Relaxed structures from a DFT study of interstitial C next to interstitial F in Si (Fd-3m)

They can include metastable forms, forms that only their symmetry keeps from distorting, and reference structures, such as a clean host or a free molecule. Many lattices were held, and may come from another functional. Learned potentials proposed many of the starting structures, and made any amorphous part.

A supercell with the defect (1 C, 1 F and 216 Si atoms, net moment 1 μB), relaxed in HSE06:
218
Lattice="16.3327 0 0 0 0 16.3327 0 -16.3327 0" pbc="T T T"
Si 0.676 -15.662 0.691
Si 6.144 -15.658 0.697
Si 11.543 -15.658 0.687
Si 3.412 -12.926 0.691
Si 8.886 -12.924 0.7
Si 14.282 -12.928 0.685
Si 0.679 -10.199 0.685
Si 6.141 -10.192 0.693
Si 11.573 -10.207 0.675
Si 3.408 -7.46 0.689
Si 8.85 -7.483 0.682
Si 14.29 -7.49 0.675
Si 0.674 -4.803 0.699
Si 6.127 -4.764 0.678
Si 11.567 -4.766 0.683
Si 3.408 -2.061 0.698
Si 14.275 -2.058 0.692
Si 8.847 -2.043 0.679
Si 4.775 -14.291 2.041
Si 15.644 -14.293 2.039
Si 2.043 -11.561 2.038
Si 7.509 -11.56 2.035
Si 12.924 -11.567 2.043
Si 4.773 -8.824 2.038
Si 10.211 -8.847 2.039
Si 15.65 -8.841 2.043
Si 7.486 -6.123 2.043
Si 12.93 -6.128 2.039
Si 10.206 -3.403 2.043
Si 15.643 -3.427 2.034
Si 2.042 -0.692 2.041
Si 12.907 -0.69 2.036
Si 10.214 -14.293 2.059
Si 2.044 -6.13 2.059
Si 4.77 -3.415 2.054
Si 7.498 -0.687 2.054
Si 3.406 -15.656 3.39
Si 8.857 -15.654 3.411
Si 14.269 -15.657 3.381
Si 0.677 -12.926 3.389
Si 6.149 -12.924 3.38
Si 11.562 -12.926 3.403
Si 3.407 -10.187 3.382
Si 8.852 -10.2 3.408
Si 14.284 -10.201 3.396
Si 0.677 -7.479 3.403
Si 6.127 -7.474 3.414
Si 11.567 -7.484 3.401
Si 3.405 -4.773 3.411
Si 8.845 -4.761 3.406
Si 14.284 -4.768 3.408
Si 0.674 -2.066 3.38
Si 6.132 -2.048 3.405
Si 11.558 -2.044 3.413
Si 2.042 -14.291 4.736
Si 7.499 -14.283 4.75
Si 12.91 -14.297 4.745
Si 15.647 -11.563 4.746
Si 4.793 -11.543 4.71
Si 2.048 -8.827 4.745
Si 2.033 -3.416 4.75
Si 15.625 -0.71 4.709
Si 10.206 -11.565 4.767
Si 7.49 -8.838 4.769
Si 12.927 -8.843 4.764
Si 4.765 -6.121 4.783
Si 10.207 -6.124 4.764
Si 15.648 -6.123 4.766
Si 7.486 -3.403 4.774
Si 12.921 -3.407 4.768
Si 4.766 -0.683 4.75
Si 10.205 -0.682 4.782
Si 0.65 -15.684 6.041
Si 3.434 -12.9 6.043
Si 6.145 -15.653 6.091
Si 11.574 -15.654 6.136
Si 8.847 -12.928 6.127
Si 14.254 -12.919 6.08
Si 0.67 -10.171 6.081
Si 6.127 -10.205 6.121
Si 11.563 -10.202 6.124
Si 3.404 -7.491 6.136
Si 8.846 -7.477 6.13
Si 14.286 -7.48 6.124
Si 0.679 -4.765 6.126
Si 6.123 -4.752 6.142
Si 11.56 -4.763 6.13
Si 3.403 -2.062 6.091
Si 8.836 -2.039 6.142
Si 14.288 -2.044 6.121
Si 4.797 -14.252 7.398
Si 15.6 -14.333 7.366
Si 2.083 -11.517 7.368
Si 2.002 -0.713 7.396
Si 10.206 -14.29 7.487
Si 7.484 -11.566 7.485
Si 12.924 -11.564 7.476
Si 4.764 -8.86 7.497
Si 10.206 -8.841 7.488
Si 15.648 -8.841 7.475
Si 2.041 -6.124 7.487
Si 7.483 -6.119 7.493
Si 12.924 -6.123 7.488
Si 4.752 -3.384 7.495
Si 10.202 -3.4 7.492
Si 15.649 -3.402 7.485
Si 7.467 -0.669 7.494
Si 12.943 -0.681 7.497
Si 3.25 -15.5 8.629
Si 0.757 -13.008 8.559
Si 8.842 -15.65 8.849
Si 6.124 -12.937 8.839
Si 11.57 -12.929 8.843
Si 8.847 -10.205 8.848
Si 14.312 -10.229 8.83
Si 0.679 -7.488 8.843
Si 3.4 -4.76 8.849
Si 14.289 -4.763 8.847
Si 0.688 -2.041 8.838
Si 14.309 -15.64 8.851
Si 3.391 -10.226 8.852
Si 6.125 -7.488 8.85
Si 11.565 -7.482 8.851
Si 8.817 -4.733 8.854
Si 11.571 -2.042 8.85
Si 6.032 -1.949 8.867
C 2.004 -14.252 9.194
Si 15.725 -11.643 10.102
Si 7.482 -14.289 10.21
Si 12.928 -14.292 10.206
Si 4.773 -11.585 10.214
Si 10.21 -11.567 10.206
Si 12.942 -8.859 10.195
Si 2.042 -8.845 10.207
Si 7.49 -8.844 10.213
Si 4.766 -6.121 10.208
Si 10.193 -6.11 10.205
Si 15.65 -6.127 10.206
Si 2.039 -3.399 10.21
Si 12.927 -3.407 10.213
Si 7.433 -3.35 10.201
Si 10.204 -0.683 10.207
Si 15.667 -0.691 10.213
Si 4.602 -0.519 10.182
Si 1.967 -14.215 10.981
F 0.818 -13.067 11.315
Si 14.31 -12.941 11.541
Si 0.692 -10.228 11.541
Si 11.569 -15.657 11.565
Si 6.106 -15.641 11.565
Si 8.85 -12.929 11.568
Si 6.129 -10.209 11.571
Si 11.578 -10.21 11.564
Si 3.408 -7.486 11.565
Si 8.852 -7.482 11.569
Si 14.293 -7.495 11.564
Si 0.679 -4.766 11.568
Si 6.125 -4.756 11.566
Si 11.565 -4.768 11.569
Si 3.393 -2.024 11.565
Si 8.838 -2.041 11.566
Si 14.291 -2.046 11.571
Si 0.6 -15.873 11.837
Si 3.624 -12.85 11.84
Si 10.211 -14.293 12.926
Si 7.497 -11.569 12.937
Si 12.947 -11.581 12.908
Si 15.665 -8.864 12.907
Si 4.77 -8.841 12.934
Si 10.217 -8.845 12.924
Si 2.043 -6.127 12.926
Si 7.491 -6.117 12.925
Si 12.928 -6.134 12.924
Si 4.766 -3.391 12.917
Si 10.2 -3.407 12.924
Si 15.652 -3.414 12.938
Si 7.473 -0.682 12.916
Si 12.923 -0.687 12.934
Si 15.589 -14.317 13.018
Si 2.068 -11.506 13.019
Si 4.892 -14.321 13.08
Si 2.071 -0.808 13.077
Si 3.417 -15.667 14.346
Si 8.841 -15.652 14.281
Si 14.242 -15.675 14.35
Si 0.681 -12.931 14.327
Si 11.579 -12.932 14.28
Si 8.857 -10.202 14.288
Si 14.299 -10.215 14.278
Si 0.682 -7.496 14.279
Si 6.133 -7.478 14.286
Si 11.572 -7.489 14.291
Si 3.402 -4.759 14.282
Si 8.848 -4.764 14.292
Si 14.285 -4.775 14.288
Si 6.125 -2.042 14.291
Si 11.561 -2.05 14.286
Si 6.205 -12.915 14.382
Si 3.426 -10.159 14.35
Si 0.665 -2.121 14.381
Si 10.222 -11.568 15.643
Si 12.937 -8.854 15.643
Si 7.494 -8.84 15.647
Si 4.768 -6.116 15.642
Si 15.652 -6.139 15.642
Si 12.923 -3.41 15.647
Si 10.199 -0.685 15.641
Si 2.043 -14.292 15.679
Si 7.539 -14.297 15.703
Si 12.9 -14.292 15.68
Si 4.781 -11.556 15.681
Si 15.648 -11.565 15.666
Si 2.043 -8.817 15.68
Si 10.21 -6.126 15.651
Si 2.048 -3.455 15.702
Si 7.487 -3.403 15.651
Si 4.78 -0.697 15.684
Si 15.639 -0.697 15.68
